Relaxed surfaces of MnNi4O5 (R-3m)

Miller indices refer to the conventional cell with roughly a = 3.0 Å, c = 36.6 Å. A slab's termination, or an adsorbate's site, needn't be the most stable one. Unless it was free, the lattice is the bulk crystal's, which may come from another functional.

A (1 0 -1 10) slab (10 Mn, 40 Ni and 50 O atoms), relaxed in r2SCAN+U:
100
Lattice="5.9821 0 0 -0.0158 14.9596 0 0 0 22.8586" pbc="T T F"
Mn 0.052 5.907 7.093
Mn 3.044 5.907 7.093
O 1.539 7.51 7.094
O 4.53 7.51 7.094
O 1.538 4.348 7.174
O 4.529 4.348 7.174
Ni 0.038 9.01 7.205
Ni 3.029 9.01 7.205
O 1.528 10.496 7.231
O 4.519 10.496 7.231
O 1.54 1.416 7.269
O 4.531 1.416 7.269
Ni 0.044 2.885 7.264
Ni 3.035 2.885 7.264
Ni 0.033 11.97 7.286
Ni 3.024 11.97 7.286
O 1.526 13.442 7.28
O 4.517 13.442 7.28
Ni 0.031 14.909 7.303
Ni 3.022 14.909 7.303
Ni 1.53 1.446 9.337
Ni 4.521 1.446 9.337
O 0.033 2.928 9.322
O 3.025 2.928 9.322
Ni 1.528 4.402 9.291
Ni 4.519 4.402 9.291
O 0.028 5.861 9.295
O 3.019 5.861 9.295
Mn 1.522 7.428 9.252
Mn 4.513 7.428 9.252
O 0.028 9.02 9.264
O 3.019 9.02 9.264
Ni 1.52 10.499 9.303
Ni 4.511 10.499 9.303
O 0.021 11.976 9.346
O 3.012 11.976 9.346
Ni 1.516 13.451 9.351
Ni 4.507 13.451 9.351
O 0.019 14.928 9.36
O 3.01 14.928 9.36
O 1.525 1.469 11.429
O 4.516 1.469 11.429
Ni 0.028 2.949 11.413
Ni 3.019 2.949 11.413
O 1.523 4.425 11.404
O 4.514 4.425 11.404
Ni 0.025 5.899 11.414
Ni 3.016 5.899 11.414
O 1.518 7.371 11.444
O 4.509 7.371 11.444
Mn 0.021 8.949 11.429
Mn 3.012 8.949 11.429
O 1.515 10.526 11.415
O 4.506 10.526 11.415
Ni 0.017 11.999 11.445
Ni 3.008 11.999 11.445
Ni 0.014 14.948 11.445
Ni 3.005 14.948 11.445
O 1.51 13.473 11.455
O 4.501 13.473 11.455
O 0.025 0.01 13.536
O 3.016 0.01 13.536
Ni 1.519 1.492 13.522
Ni 4.51 1.492 13.522
O 0.023 2.969 13.498
O 3.015 2.969 13.498
Ni 1.517 4.446 13.508
Ni 4.508 4.446 13.508
O 0.021 5.921 13.513
O 3.013 5.921 13.513
Ni 1.513 7.399 13.555
Ni 4.504 7.399 13.555
O 0.015 8.877 13.594
O 3.006 8.877 13.594
Mn 1.512 10.469 13.606
Mn 4.503 10.469 13.606
O 0.014 12.037 13.563
O 3.005 12.037 13.563
Ni 1.506 13.495 13.568
Ni 4.497 13.495 13.568
Ni 0.014 0.053 15.595
Ni 3.005 0.053 15.595
O 1.51 1.522 15.589
O 4.501 1.522 15.589
Ni 0.012 2.988 15.556
Ni 3.003 2.988 15.556
O 1.508 4.456 15.578
O 4.499 4.456 15.578
Ni 0.009 5.927 15.572
Ni 3 5.927 15.572
O 1.505 7.401 15.627
O 4.496 7.401 15.627
Ni 0.004 8.887 15.653
Ni 2.995 8.887 15.653
O 1.496 13.549 15.685
O 4.487 13.549 15.685
O 1.495 10.388 15.765
O 4.486 10.388 15.765
Mn -0.01 11.99 15.766
Mn 2.981 11.99 15.766
